Computed properties of AuSnP (C2)

This crystal was built from AuSnAs (C2; itself a constructed crystal) by replacing As by P.

VASP relaxed the cell in r2SCAN, with PBE PAW potentials (P, Sn_d, Au), a 450 eV cutoff, Gaussian smearing of 0.1 eV. A copy was also relaxed with PBEsol (VASP), the machine-learned potential SevenNet-0 and TM (VASP).

Computing times, on virtual CPUs of a shared Intel Xeon server
Method | k-points | One run
r2SCAN (VASP) | 8×8×7 | not given
r2SCAN (GPAW) | 8×8×7 | 4.5 min on 8 CPUs
PBEsol (VASP) | 8×8×7 | not given
TM (VASP) | 8×8×7 | not given
HSE06 (VASP) | 8×8×6 | not given
SevenNet-0 | n/a | under 1 s on 1 CPU
One run is the wall time to compute the 6-atom cell from scratch, at fixed geometry with those k-points, plus any analysis of its bands, orbitals and charges, which differs between methods. HSE06 (VASP) takes its exact exchange from every second k-point along each axis.

The formation energy's elemental references include orthorhombic P. TM is Tao and Mo's meta-GGA, which comes from an expansion of the density matrix.

data_AuSnP
_symmetry_space_group_name_H-M 'C2'
_symmetry_Int_Tables_number 5
_cell_length_a 7.596
_cell_length_b 6.36
_cell_length_c 6.486
_cell_angle_alpha 90
_cell_angle_beta 117.68
_cell_angle_gamma 90
loop_
_atom_site_label
_atom_site_fract_x
_atom_site_fract_y
_atom_site_fract_z
P1 0.164 0.1405 0.5694
Sn1 0.2072 0.3799 0.0901
Au1 0.2575 0.4939 0.7245

At 0 K, SevenNet-0 finds no imaginary vibration in a supercell of 48 atoms.

Method | Formation energy (eV/atom) | Volume per atom (Å³) | Bulk modulus (GPa)
r2SCAN | −0.125 | 23.12 | n/a
PBEsol | −0.123 | 22.19 | n/a
SevenNet-0 | −0.119 | 25.51 | 46
TM | −0.049 | 21.74 | n/a

It has no band gap in r2SCAN.